Relaxed structures: R-3m Sb(0001) on C2/m Pt3Si(11-1)

7 cells of Sb(0001) on 4 of Pt3Si(11-1), with [5-4-10] along [1-10]; the film is strained by −1.7% and −4.3% in the plane and +4.2% along its normal. The learned potential PET-MAD placed the film on the substrate, for up to three pairs of terminations. DFT then relaxed up to 6 Å on each side of the interface, with the rest of the substrate held and the rest of the film rigid, and the same atoms of each slab alone.

The interface (Pt72Sb56Si24), relaxed in r2SCAN+rVV10:
152
Lattice="10.9789 0 0 5.3688 9.7327 0 0 0 40.32" pbc="T T F"
Pt 2.304 0.436 6.634
Pt 7.793 0.436 6.634
Pt 4.988 5.303 6.634
Pt 10.478 5.303 6.634
Si 6.675 2.482 6.9
Si 12.165 2.482 6.9
Pt 7.788 4.627 6.854
Pt 13.278 4.627 6.854
Si 9.36 7.348 6.9
Si 14.849 7.348 6.9
Pt 10.473 9.493 6.854
Pt 15.962 9.493 6.854
Pt 4.259 2.485 7.091
Pt 9.748 2.485 7.091
Pt 6.943 7.351 7.091
Pt 12.432 7.351 7.091
Si 3.747 4.311 8.702
Si 9.237 4.311 8.702
Si 6.432 9.178 8.702
Si 11.921 9.178 8.702
Pt 6.086 3.842 8.867
Pt 11.575 3.842 8.867
Pt 8.77 8.709 8.867
Pt 14.26 8.709 8.867
Pt 2.306 1.595 9.037
Pt 7.796 1.595 9.037
Pt 4.991 6.461 9.037
Pt 10.48 6.461 9.037
Pt 5.016 1.266 9.54
Pt 10.505 1.266 9.54
Pt 7.7 6.133 9.54
Pt 13.189 6.133 9.54
Pt 2.727 3.638 10.782
Pt 8.216 3.638 10.782
Pt 5.411 8.504 10.782
Pt 10.901 8.504 10.782
Pt 5.386 3.337 11.399
Pt 10.876 3.337 11.399
Pt 8.071 8.203 11.399
Pt 13.56 8.203 11.399
Si 3.914 0.581 11.476
Si 9.404 0.581 11.476
Si 6.599 5.447 11.476
Si 12.088 5.447 11.476
Pt 1.542 1.043 11.591
Pt 7.031 1.043 11.591
Pt 4.226 5.91 11.591
Pt 9.715 5.91 11.591
Pt 3.599 2.229 13.22
Pt 9.088 2.229 13.22
Pt 6.283 7.096 13.22
Pt 11.773 7.096 13.22
Si 6.715 2.692 13.335
Si 12.205 2.692 13.335
Si 9.4 7.558 13.335
Si 14.889 7.558 13.335
Pt 7.929 4.792 13.37
Pt 13.425 4.815 13.373
Pt 10.624 9.669 13.365
Pt 16.105 9.673 13.384
Pt 5.099 4.491 14.017
Pt 10.592 4.49 14.027
Pt 7.784 9.358 14.011
Pt 13.29 9.35 14.006
Pt 5.604 1.981 15.279
Pt 11.125 1.971 15.306
Pt 8.335 6.797 15.269
Pt 13.811 6.865 15.315
Pt 8.312 1.63 15.783
Pt 2.84 1.677 15.78
Pt 5.537 6.498 15.81
Pt 11.047 6.546 15.791
Pt 7.258 4.214 15.92
Pt 12.769 4.257 15.904
Pt 9.918 9.083 15.877
Pt 15.434 9.11 15.94
Si 6.774 8.618 16.015
Si 4.132 3.802 16.114
Si 9.595 3.768 16.063
Si 12.279 8.724 16.076
Si 3.796 0.654 17.721
Pt 6.23 0.769 17.732
Si 6.772 5.645 17.747
Pt 0.844 0.727 17.791
Si 9.409 0.802 17.788
Pt 3.506 5.602 17.782
Pt 9.146 5.585 17.781
Si 12.098 5.657 17.758
Pt 8.217 8.228 17.907
Pt 11.061 3.494 17.969
Pt 13.781 8.364 17.978
Pt 5.57 3.541 18.059
Pt 8.279 2.786 18.25
Pt 2.784 2.733 18.324
Pt 11.049 7.697 18.336
Pt 5.537 7.569 18.366
Sb 4.664 1.711 20.149
Sb 4.957 5.562 20.159
Sb 9.194 6.902 20.262
Sb 6.011 9.485 20.291
Sb 12.314 3.819 20.414
Sb 12.839 8.275 20.431
Sb 8.363 2.782 20.778
Sb 8.493 9.333 21.778
Sb 7.394 5.217 21.942
Sb 11.462 6.208 21.939
Sb 6.768 0.822 22.093
Sb 10.794 2.073 22.085
Sb 3.681 3.664 22.132
Sb 4.347 7.785 22.079
Sb 13.871 5.948 24.244
Sb 9.188 0.342 24.252
Sb 2.156 1.758 24.285
Sb 6.038 3.164 24.286
Sb 9.931 4.522 24.259
Sb 6.765 7.37 24.268
Sb 10.659 8.681 24.329
Sb 4.5 1.277 25.879
Sb 8.403 2.668 25.879
Sb 12.307 4.058 25.879
Sb 5.232 5.448 25.879
Sb 9.136 6.839 25.879
Sb 13.039 8.229 25.879
Sb 5.965 9.62 25.879
Sb 6.847 0.828 28.234
Sb 10.751 2.219 28.234
Sb 3.676 3.609 28.234
Sb 7.58 5 28.234
Sb 11.484 6.39 28.234
Sb 4.409 7.78 28.234
Sb 8.312 9.171 28.234
Sb 9.22 0.346 29.793
Sb 2.144 1.736 29.793
Sb 6.048 3.126 29.793
Sb 9.952 4.517 29.793
Sb 13.856 5.907 29.793
Sb 6.781 7.298 29.793
Sb 10.685 8.688 29.793
Sb 4.521 1.234 32.21
Sb 8.425 2.625 32.21
Sb 12.329 4.015 32.21
Sb 5.253 5.405 32.21
Sb 9.157 6.796 32.21
Sb 13.061 8.186 32.21
Sb 5.986 9.577 32.21
Sb 6.89 0.751 33.775
Sb 10.794 2.142 33.775
Sb 3.719 3.532 33.775
Sb 7.623 4.923 33.775
Sb 11.527 6.313 33.775
Sb 4.452 7.703 33.775
Sb 8.355 9.094 33.775

The strained slab of R-3m Sb(0001) alone (Sb56), relaxed in r2SCAN+rVV10:
56
Lattice="10.9789 0 0 5.3688 9.7327 0 0 0 26.88" pbc="T T F"
Sb 4.443 1.327 6.724
Sb 8.347 2.716 6.72
Sb 12.25 4.107 6.72
Sb 5.174 5.496 6.724
Sb 9.08 6.885 6.722
Sb 12.985 8.277 6.722
Sb 5.91 9.669 6.722
Sb 6.813 0.846 8.287
Sb 10.716 2.237 8.287
Sb 3.638 3.627 8.288
Sb 7.544 5.017 8.289
Sb 11.45 6.408 8.287
Sb 4.375 7.798 8.287
Sb 8.278 9.187 8.289
Sb 9.191 0.342 10.707
Sb 2.115 1.733 10.707
Sb 6.017 3.123 10.708
Sb 9.925 4.515 10.707
Sb 13.827 5.906 10.707
Sb 6.753 7.295 10.708
Sb 10.656 8.686 10.707
Sb 4.487 1.251 12.264
Sb 8.391 2.642 12.264
Sb 12.295 4.032 12.264
Sb 5.22 5.422 12.264
Sb 9.123 6.813 12.264
Sb 13.027 8.203 12.264
Sb 5.952 9.594 12.264
Sb 6.835 0.802 14.619
Sb 10.739 2.193 14.619
Sb 3.664 3.583 14.619
Sb 7.567 4.974 14.619
Sb 11.471 6.364 14.619
Sb 4.396 7.754 14.619
Sb 8.3 9.145 14.619
Sb 9.207 0.32 16.178
Sb 2.132 1.71 16.178
Sb 6.036 3.1 16.178
Sb 9.94 4.491 16.178
Sb 13.844 5.881 16.178
Sb 6.768 7.272 16.178
Sb 10.672 8.662 16.178
Sb 4.509 1.208 18.596
Sb 8.412 2.599 18.596
Sb 12.316 3.989 18.596
Sb 5.241 5.38 18.596
Sb 9.145 6.77 18.596
Sb 13.049 8.16 18.596
Sb 5.974 9.551 18.596
Sb 6.878 0.726 20.16
Sb 10.782 2.116 20.16
Sb 3.707 3.506 20.16
Sb 7.61 4.897 20.16
Sb 11.514 6.287 20.16
Sb 4.439 7.677 20.16
Sb 8.343 9.068 20.16

The interface (Pt72Sb56Si24), relaxed in r2SCAN+rVV10:
152
Lattice="10.9789 0 0 5.3688 9.7327 0 0 0 40.32" pbc="T T F"
Pt 0.743 0.55 6.663
Pt 6.232 0.55 6.663
Pt 3.427 5.416 6.663
Pt 8.917 5.416 6.663
Si 3.998 1.022 6.796
Si 9.487 1.022 6.796
Si 6.682 5.888 6.796
Si 12.172 5.888 6.796
Pt 5.319 3.171 6.986
Pt 10.809 3.171 6.986
Pt 8.004 8.038 6.986
Pt 13.493 8.038 6.986
Pt 2.534 2.888 7.136
Pt 8.023 2.888 7.136
Pt 5.218 7.754 7.136
Pt 10.708 7.754 7.136
Pt 2.672 0.453 8.662
Pt 8.162 0.453 8.662
Pt 5.357 5.32 8.662
Pt 10.846 5.32 8.662
Si 6.566 2.346 8.983
Si 12.055 2.346 8.983
Si 9.25 7.213 8.983
Si 14.739 7.213 8.983
Pt 5.412 0.145 9.217
Pt 10.901 0.145 9.217
Pt 8.096 5.011 9.217
Pt 13.586 5.011 9.217
Pt 4.169 2.687 9.479
Pt 9.658 2.687 9.479
Pt 6.853 7.553 9.479
Pt 12.343 7.553 9.479
Pt 6.249 3.845 10.921
Pt 11.739 3.845 10.921
Pt 8.934 8.712 10.921
Pt 14.423 8.712 10.921
Pt 2.315 1.568 11.172
Pt 7.804 1.568 11.172
Si 3.87 4.335 11.17
Si 9.359 4.335 11.17
Pt 4.999 6.434 11.172
Pt 10.489 6.434 11.172
Si 6.554 9.202 11.17
Si 12.044 9.202 11.17
Pt 5.026 1.307 11.741
Pt 10.515 1.307 11.741
Pt 7.71 6.173 11.741
Pt 13.199 6.173 11.741
Pt 2.685 3.602 13.027
Pt 8.174 3.602 13.027
Pt 5.369 8.469 13.027
Pt 10.858 8.469 13.027
Pt 5.411 3.274 13.532
Pt 10.879 3.306 13.492
Pt 13.6 8.168 13.535
Pt 8.072 8.171 13.642
Si 3.905 0.546 13.666
Si 9.422 0.57 13.693
Pt 1.559 1.049 13.743
Pt 7.054 1.027 13.727
Si 6.626 5.388 13.679
Si 12.066 5.414 13.651
Pt 4.279 5.855 13.679
Pt 9.73 5.941 13.719
Pt 8.943 2.35 15.344
Pt 3.515 2.284 15.365
Pt 11.688 7.151 15.371
Pt 5.924 7.162 15.478
Pt 5.304 0.093 15.644
Pt 13.584 4.949 15.639
Pt 8.047 5.098 15.644
Pt 10.811 0.208 15.696
Si 14.515 7.173 15.656
Si 6.537 2.258 15.782
Si 12.088 2.306 15.807
Si 9.251 7.296 15.759
Pt 10.898 4.431 15.908
Pt 5.405 4.369 15.996
Pt 13.495 9.316 16
Pt 7.924 9.302 16.19
Si 6.113 8.41 17.518
Pt 10.509 2.293 17.696
Pt 5.085 2.212 17.849
Si 3.772 4.186 17.793
Si 9.46 4.422 17.806
Pt 7.856 6.883 17.844
Pt 13.359 7.116 17.824
Pt 7.82 1.594 17.859
Pt 2.375 1.808 17.865
Pt 10.576 6.499 17.881
Si 12.087 9.185 17.942
Pt 5.127 6.189 18.101
Pt 7.196 4.238 18.212
Pt 12.507 4.506 18.195
Pt 9.818 9.233 18.256
Pt 15.162 9.4 18.352
Sb 0.7 0.893 19.716
Sb 9.17 7.358 20.142
Sb 4.392 1.381 20.302
Sb 8.119 2.919 20.333
Sb 13.374 8.528 20.329
Sb 12.259 4.545 20.725
Sb 5.25 5.869 20.651
Sb 7.873 9.423 21.85
Sb 10.611 2.529 21.894
Sb 6.742 0.991 21.978
Sb 3.724 3.841 22.006
Sb 7.727 5.329 21.958
Sb 11.453 6.906 22.084
Sb 4.627 8.196 22.175
Sb 13.901 6.276 24.19
Sb 9.21 0.664 24.34
Sb 2.143 2.038 24.278
Sb 6.101 3.453 24.271
Sb 9.992 4.863 24.268
Sb 6.8 7.582 24.308
Sb 10.658 9.028 24.323
Sb 0.618 0.179 25.887
Sb 4.521 1.57 25.887
Sb 8.425 2.96 25.887
Sb 12.329 4.351 25.887
Sb 5.254 5.741 25.887
Sb 9.158 7.131 25.887
Sb 13.061 8.522 25.887
Sb 6.869 1.121 28.241
Sb 10.773 2.511 28.241
Sb 3.698 3.902 28.241
Sb 7.602 5.292 28.241
Sb 11.505 6.683 28.241
Sb 15.409 8.073 28.241
Sb 8.334 9.463 28.241
Sb 9.241 0.638 29.8
Sb 2.166 2.029 29.8
Sb 6.07 3.419 29.8
Sb 9.974 4.809 29.8
Sb 13.878 6.2 29.8
Sb 6.803 7.59 29.8
Sb 10.706 8.981 29.8
Sb 0.639 0.137 32.218
Sb 4.543 1.527 32.218
Sb 8.447 2.917 32.218
Sb 12.35 4.308 32.218
Sb 5.275 5.698 32.218
Sb 9.179 7.088 32.218
Sb 13.083 8.479 32.218
Sb 6.912 1.044 33.782
Sb 10.816 2.434 33.782
Sb 3.741 3.825 33.782
Sb 7.645 5.215 33.782
Sb 11.548 6.606 33.782
Sb 4.473 7.996 33.782
Sb 8.377 9.386 33.782
